Relaxed structures from a DFT study of Ge on Si's site next to N on Si's site in Si (Fd-3m)

They can include metastable forms, forms that only their symmetry keeps from distorting, and reference structures, such as a clean host or a free molecule. Many lattices were held, and may come from another functional. Learned potentials proposed many of the starting structures, and made any amorphous part.

A supercell with the defect (1 Ge, 1 N and 214 Si atoms, net moment 1 μB), relaxed in r2SCAN:
216
Lattice="16.3327 0 0 0 0 16.3327 0 -16.3327 0" pbc="T T T"
Si 0.682 -15.656 0.682
Si 6.118 -15.659 0.686
Si 11.562 -15.655 0.693
Si 3.4 -12.938 0.683
Si 8.845 -12.932 0.684
Si 14.292 -12.926 0.693
Si 0.684 -10.2 0.69
Si 6.126 -10.211 0.678
Si 11.571 -10.207 0.682
Si 3.406 -7.488 0.664
Si 8.85 -7.486 0.676
Si 14.297 -7.48 0.683
Si 0.684 -4.763 0.674
Si 6.129 -4.764 0.663
Si 11.577 -4.761 0.679
Si 3.403 -2.044 0.675
Si 8.837 -2.046 0.691
Si 14.294 -2.044 0.681
Si 15.655 -14.297 2.047
Si 7.484 -11.572 2.044
Si 4.763 -8.853 2.035
Si 10.211 -8.846 2.041
Si 15.655 -8.838 2.05
Si 2.047 -6.132 2.028
Si 7.493 -6.124 2.034
Si 12.937 -6.117 2.047
Si 4.773 -3.407 2.028
Si 15.659 -3.404 2.041
Si 2.043 -0.687 2.042
Si 12.935 -0.684 2.047
Si 4.755 -14.299 2.052
Si 10.202 -14.292 2.051
Si 2.037 -11.593 2.058
Si 12.929 -11.565 2.05
Si 10.233 -3.399 2.055
Si 7.476 -0.686 2.053
Si 3.396 -15.667 3.419
Si 8.843 -15.66 3.412
Si 14.293 -15.656 3.406
Si 0.684 -12.976 3.445
Si 6.124 -12.94 3.406
Si 11.568 -12.932 3.41
Si 3.406 -10.225 3.401
Si 8.851 -10.212 3.403
Si 14.297 -10.207 3.409
Si 0.691 -7.48 3.409
Si 6.135 -7.496 3.393
Si 11.577 -7.487 3.402
Si 3.422 -4.782 3.378
Si 8.863 -4.767 3.398
Si 14.304 -4.759 3.415
Si 0.69 -2.053 3.406
Si 6.116 -2.053 3.413
Si 11.614 -2.049 3.442
Si 2.07 -3.428 4.738
Si 2.03 -14.371 4.838
Si 7.479 -14.3 4.775
Si 12.933 -14.295 4.766
Si 4.759 -11.59 4.771
Si 10.208 -11.57 4.77
Si 15.655 -11.577 4.768
Si 2.048 -8.86 4.756
Si 7.493 -8.854 4.764
Si 12.937 -8.841 4.771
Si 4.778 -6.137 4.751
Si 10.228 -6.122 4.766
Si 15.665 -6.113 4.776
Si 7.501 -3.408 4.755
Si 13.01 -3.393 4.837
Si 4.75 -0.694 4.78
Si 10.217 -0.685 4.766
Si 15.657 -0.686 4.763
Si 6.111 -15.666 6.134
Si 11.578 -15.662 6.126
Si 3.392 -12.957 6.137
Si 8.847 -12.94 6.13
Si 14.299 -12.941 6.127
Si 0.684 -10.215 6.125
Si 6.129 -10.226 6.124
Si 11.577 -10.211 6.128
Si 3.422 -7.511 6.107
Si 8.863 -7.491 6.122
Si 14.304 -7.475 6.129
Si 0.72 -4.76 6.129
Si 6.151 -4.782 6.107
Si 11.595 -4.757 6.133
Si 3.396 -2.08 6.134
Si 8.854 -2.046 6.125
Si 0.67 -15.785 6.235
Si 14.423 -2.034 6.233
Si 4.69 -14.37 7.5
Si 10.214 -14.297 7.489
Si 15.652 -14.308 7.493
Si 2.039 -11.579 7.49
Si 7.471 -11.595 7.492
Si 12.936 -11.575 7.489
Si 4.773 -8.861 7.481
Si 10.233 -8.833 7.489
Si 15.659 -8.847 7.484
Si 2.07 -6.15 7.458
Si 7.501 -6.132 7.48
Si 13.01 -6.053 7.494
Si 4.792 -3.427 7.46
Si 10.22 -3.401 7.487
Si 7.488 -0.687 7.485
Si 12.948 -0.681 7.49
Si 15.991 -3.266 7.623
Si 1.9 -1.018 7.628
N 1.014 -2.381 8.511
Si 8.846 -15.656 8.847
Si 14.243 -15.605 8.845
Si 6.083 -12.975 8.847
Si 3.403 -10.214 8.845
Si 8.836 -10.198 8.843
Si 14.294 -10.208 8.845
Si 0.69 -7.482 8.836
Si 6.116 -7.476 8.837
Si 11.613 -7.447 8.84
Si 3.397 -4.756 8.807
Si 8.854 -4.764 8.844
Si 6.123 -2.05 8.839
Si 11.581 -2.039 8.849
Si 3.292 -15.784 8.858
Si 0.677 -12.941 8.852
Si 11.551 -12.914 8.852
Si 14.421 -4.658 8.852
Si 1.902 -3.263 9.868
Si 2.035 -14.306 10.21
Si 7.481 -14.296 10.207
Si 12.901 -14.264 10.228
Si 4.761 -11.574 10.208
Si 10.192 -11.553 10.211
Si 15.652 -11.57 10.208
Si 2.043 -8.845 10.201
Si 7.476 -8.835 10.203
Si 12.935 -8.842 10.204
Si 4.75 -6.108 10.195
Si 10.217 -6.122 10.203
Si 15.657 -6.125 10.203
Si 7.488 -3.402 10.201
Si 12.948 -3.398 10.206
Si 4.764 -0.684 10.205
Si 10.21 -0.681 10.207
Ge 15.577 -0.6 10.284
Si 0.673 -4.656 11.439
Si 3.292 -2.032 11.438
Si 6.121 -15.654 11.568
Si 0.681 -15.602 11.618
Si 11.552 -15.644 11.578
Si 3.401 -12.938 11.564
Si 8.834 -12.924 11.569
Si 14.281 -12.915 11.578
Si 0.682 -10.207 11.565
Si 6.118 -10.202 11.564
Si 11.562 -10.196 11.567
Si 3.395 -7.47 11.555
Si 8.843 -7.477 11.562
Si 14.294 -7.484 11.565
Si 6.11 -4.754 11.556
Si 11.578 -4.762 11.56
Si 8.847 -2.042 11.565
Si 14.244 -2.044 11.614
Si 4.763 -14.292 12.929
Si 10.192 -14.284 12.937
Si 2.038 -11.573 12.926
Si 7.476 -11.562 12.931
Si 12.922 -11.553 12.936
Si 4.754 -8.836 12.922
Si 10.202 -8.837 12.929
Si 15.655 -8.841 12.924
Si 2.031 -6.05 12.851
Si 7.478 -6.112 12.92
Si 12.933 -6.123 12.926
Si 4.689 -3.388 12.851
Si 10.214 -3.399 12.923
Si 15.652 -3.395 12.912
Si 2.035 -0.676 12.913
Si 7.481 -0.681 12.925
Si 15.63 -14.263 12.959
Si 12.902 -0.662 12.956
Si 0.684 -7.445 14.247
Si 6.084 -2.042 14.247
Si 3.401 -15.658 14.284
Si 8.834 -15.653 14.298
Si 14.281 -15.645 14.307
Si 0.675 -12.913 14.309
Si 6.118 -12.928 14.293
Si 11.564 -12.927 14.295
Si 3.399 -10.207 14.284
Si 8.844 -10.205 14.29
Si 14.292 -10.196 14.296
Si 6.124 -7.483 14.282
Si 11.568 -7.479 14.29
Si 3.392 -4.751 14.265
Si 8.847 -4.759 14.282
Si 14.298 -4.761 14.281
Si 0.677 -2.037 14.28
Si 11.551 -2.037 14.307
Si 2.039 -14.294 15.648
Si 2.037 -8.83 15.628
Si 7.484 -8.843 15.649
Si 4.759 -6.117 15.632
Si 10.208 -6.117 15.65
Si 15.655 -6.12 15.644
Si 2.039 -3.397 15.641
Si 7.471 -3.395 15.626
Si 12.936 -3.399 15.645
Si 4.761 -0.681 15.646
Si 7.477 -14.289 15.659
Si 12.922 -14.285 15.667
Si 4.757 -11.567 15.653
Si 10.204 -11.566 15.655
Si 15.647 -11.554 15.667
Si 12.929 -8.838 15.656
Si 10.192 -0.678 15.667
Si 15.652 -0.68 15.651

A supercell with the defect (1 Ge, 1 N and 62 Si atoms, net moment 1 μB), relaxed in r2SCAN:
64
Lattice="10.8884 0 0 0 0 10.8885 0 -10.8885 0" pbc="T T T"
Si 6.127 -4.675 0.567
Si 8.749 -2.036 0.56
Si 0.661 -10.202 0.69
Si 6.129 -10.148 0.73
Si 3.392 -7.465 0.69
Si 8.842 -7.484 0.664
Si 0.677 -4.752 0.665
Si 3.354 -2.052 0.728
Si 10.191 -8.839 2.048
Si 2.033 -6.101 2.048
Si 7.477 -6.087 1.983
Si 4.771 -3.397 2.024
Si 10.163 -3.389 1.982
Si 7.482 -0.678 2.023
Si 4.74 -8.812 2.075
Si 2.01 -0.668 2.072
Si 3.393 -10.204 3.421
Si 8.842 -10.227 3.406
Si 0.684 -7.489 3.399
Si 6.127 -7.47 3.428
Si 3.418 -4.755 3.403
Si 8.86 -4.778 3.367
Si 0.659 -2.053 3.425
Si 6.132 -2.047 3.394
Si 7.512 -3.423 4.731
Si 7.474 -8.91 4.804
Si 2.036 -8.841 4.78
Si 4.766 -6.1 4.783
Si 10.217 -6.135 4.755
Si 2.103 -3.393 4.806
Si 4.767 -0.685 4.757
Si 10.189 -0.689 4.785
Si 0.679 -10.227 6.131
Si 3.42 -7.487 6.13
Si 8.86 -7.528 6.113
Si 0.717 -4.779 6.112
Si 6.165 -4.754 6.132
Si 8.835 -2.079 6.139
Si 6.111 -10.334 6.224
Si 3.523 -2.038 6.221
Si 4.771 -8.859 7.49
Si 10.168 -8.909 7.498
Si 7.514 -6.153 7.459
Si 2.101 -6.089 7.492
Si 10.242 -3.423 7.461
Si 2.061 -0.681 7.488
Si 5.098 -3.266 7.621
Si 7.34 -1.007 7.632
N 6.441 -2.371 8.53
Si 3.352 -10.151 8.842
Si 0.655 -7.468 8.844
Si 6.132 -7.489 8.841
Si 8.839 -4.752 8.806
Si 3.516 -4.677 8.844
Si 0.69 -2.048 8.841
Si 8.748 -10.333 8.86
Si 7.349 -3.264 9.873
Si 7.483 -8.857 10.201
Si 2.007 -8.812 10.229
Si 4.767 -6.125 10.205
Si 10.188 -6.098 10.204
Si 2.06 -3.4 10.201
Si 10.214 -0.685 10.205
Ge 4.68 -0.583 10.291

A supercell with the defect (1 Ge, 1 N and 62 Si atoms, net moment 1 μB), relaxed in HSE06:
64
Lattice="10.8884 0 0 0 0 10.8885 0 -10.8885 0" pbc="T T T"
Si 6.127 -4.674 0.565
Si 8.748 -2.036 0.558
Si 0.661 -10.202 0.69
Si 6.131 -10.144 0.735
Si 3.391 -7.466 0.69
Si 8.842 -7.485 0.664
Si 0.677 -4.752 0.665
Si 3.35 -2.054 0.732
Si 10.191 -8.839 2.048
Si 2.033 -6.101 2.047
Si 7.476 -6.086 1.982
Si 4.772 -3.398 2.023
Si 10.164 -3.388 1.981
Si 7.483 -0.679 2.022
Si 4.741 -8.809 2.078
Si 2.008 -0.668 2.074
Si 3.393 -10.204 3.42
Si 8.841 -10.228 3.406
Si 0.684 -7.49 3.399
Si 6.127 -7.467 3.431
Si 3.418 -4.755 3.403
Si 8.861 -4.779 3.365
Si 0.657 -2.052 3.428
Si 6.132 -2.048 3.395
Si 7.513 -3.424 4.73
Si 7.473 -8.911 4.804
Si 2.036 -8.841 4.78
Si 4.766 -6.098 4.785
Si 10.218 -6.135 4.754
Si 2.104 -3.391 4.807
Si 4.768 -0.685 4.757
Si 10.187 -0.689 4.787
Si 0.679 -10.228 6.131
Si 3.42 -7.488 6.13
Si 8.86 -7.53 6.112
Si 0.718 -4.78 6.111
Si 6.167 -4.754 6.133
Si 8.834 -2.081 6.139
Si 6.112 -10.337 6.225
Si 3.527 -2.038 6.222
Si 4.772 -8.859 7.489
Si 10.168 -8.91 7.499
Si 7.515 -6.155 7.457
Si 2.102 -6.089 7.493
Si 10.244 -3.424 7.46
Si 2.062 -0.682 7.487
Si 5.104 -3.265 7.623
Si 7.339 -1.012 7.634
N 6.443 -2.373 8.529
Si 3.347 -10.146 8.839
Si 0.651 -7.466 8.843
Si 6.132 -7.489 8.84
Si 8.837 -4.752 8.804
Si 3.518 -4.677 8.844
Si 0.69 -2.048 8.841
Si 8.748 -10.335 8.86
Si 7.348 -3.262 9.868
Si 7.484 -8.858 10.2
Si 2.004 -8.809 10.228
Si 4.768 -6.126 10.204
Si 10.186 -6.096 10.204
Si 2.061 -3.4 10.199
Si 10.215 -0.685 10.205
Ge 4.673 -0.575 10.298

A supercell with the defect (1 Ge, 1 N and 62 Si atoms, net moment 1 μB), relaxed in PBEsol:
64
Lattice="10.8884 0 0 0 0 10.8885 0 -10.8885 0" pbc="T T T"
Si 6.134 -4.674 0.567
Si 8.747 -2.039 0.559
Si 0.662 -10.204 0.689
Si 6.133 -10.153 0.723
Si 3.393 -7.465 0.689
Si 8.843 -7.483 0.665
Si 0.675 -4.751 0.666
Si 3.362 -2.055 0.72
Si 10.191 -8.839 2.047
Si 2.031 -6.1 2.048
Si 7.475 -6.087 1.983
Si 4.774 -3.401 2.023
Si 10.161 -3.388 1.981
Si 7.486 -0.678 2.022
Si 4.739 -8.817 2.071
Si 2.013 -0.67 2.068
Si 3.394 -10.206 3.42
Si 8.844 -10.227 3.406
Si 0.685 -7.491 3.399
Si 6.127 -7.473 3.429
Si 3.418 -4.754 3.404
Si 8.861 -4.78 3.367
Si 0.66 -2.059 3.426
Si 6.134 -2.049 3.393
Si 7.512 -3.423 4.732
Si 7.472 -8.912 4.806
Si 2.036 -8.843 4.78
Si 4.766 -6.097 4.785
Si 10.217 -6.136 4.755
Si 2.105 -3.392 4.81
Si 4.768 -0.688 4.756
Si 10.187 -0.69 4.787
Si 0.678 -10.227 6.131
Si 3.419 -7.487 6.128
Si 8.86 -7.528 6.112
Si 0.716 -4.78 6.111
Si 6.161 -4.745 6.138
Si 8.826 -2.077 6.147
Si 6.112 -10.336 6.225
Si 3.525 -2.041 6.224
Si 4.775 -8.856 7.485
Si 10.166 -8.911 7.5
Si 2.101 -6.09 7.494
Si 7.514 -6.149 7.457
Si 10.241 -3.423 7.461
Si 2.062 -0.681 7.485
Si 5.091 -3.257 7.628
Si 7.33 -0.996 7.642
N 6.407 -2.338 8.564
Si 3.36 -10.154 8.837
Si 0.654 -7.472 8.845
Si 6.133 -7.486 8.839
Si 3.516 -4.677 8.837
Si 8.831 -4.744 8.81
Si 0.691 -2.049 8.84
Si 8.746 -10.334 8.86
Si 7.343 -3.255 9.881
Si 7.487 -8.855 10.199
Si 2.012 -8.817 10.231
Si 4.768 -6.124 10.204
Si 10.186 -6.095 10.204
Si 2.06 -3.404 10.198
Si 10.216 -0.687 10.205
Ge 4.709 -0.606 10.262

A supercell with the defect (1 Ge, 1 N and 62 Si atoms, net moment 1 μB), relaxed in RPBE:
64
Lattice="10.8884 0 0 0 0 10.8885 0 -10.8885 0" pbc="T T T"
Si 6.132 -4.677 0.57
Si 8.75 -2.039 0.563
Si 0.663 -10.204 0.689
Si 6.136 -10.152 0.726
Si 3.393 -7.466 0.688
Si 8.844 -7.483 0.665
Si 0.676 -4.752 0.666
Si 3.36 -2.057 0.722
Si 10.192 -8.84 2.047
Si 2.033 -6.102 2.047
Si 7.476 -6.089 1.984
Si 4.773 -3.401 2.025
Si 10.163 -3.388 1.983
Si 7.487 -0.679 2.024
Si 4.741 -8.816 2.071
Si 2.014 -0.671 2.068
Si 3.394 -10.206 3.419
Si 8.844 -10.226 3.407
Si 0.685 -7.49 3.399
Si 6.127 -7.471 3.429
Si 3.418 -4.755 3.403
Si 8.86 -4.779 3.368
Si 0.659 -2.057 3.425
Si 6.133 -2.048 3.394
Si 7.511 -3.423 4.733
Si 7.472 -8.909 4.804
Si 2.036 -8.843 4.779
Si 4.766 -6.097 4.785
Si 10.217 -6.135 4.755
Si 2.102 -3.392 4.806
Si 4.767 -0.687 4.757
Si 10.187 -0.689 4.787
Si 0.678 -10.227 6.131
Si 3.419 -7.487 6.128
Si 8.86 -7.528 6.112
Si 0.716 -4.78 6.112
Si 6.161 -4.748 6.138
Si 8.828 -2.077 6.145
Si 6.113 -10.331 6.222
Si 3.52 -2.041 6.219
Si 4.774 -8.855 7.485
Si 10.168 -8.909 7.501
Si 7.513 -6.15 7.459
Si 2.099 -6.092 7.494
Si 10.241 -3.423 7.462
Si 2.061 -0.682 7.485
Si 5.082 -3.263 7.623
Si 7.336 -0.989 7.636
N 6.401 -2.331 8.57
Si 3.358 -10.152 8.834
Si 0.654 -7.47 8.845
Si 6.134 -7.487 8.84
Si 3.512 -4.68 8.838
Si 8.833 -4.746 8.81
Si 0.691 -2.049 8.84
Si 8.751 -10.33 8.859
Si 7.347 -3.261 9.889
Si 7.487 -8.855 10.2
Si 2.012 -8.817 10.228
Si 4.768 -6.124 10.204
Si 10.186 -6.095 10.204
Si 2.059 -3.404 10.198
Si 10.215 -0.687 10.205
Ge 4.716 -0.613 10.255
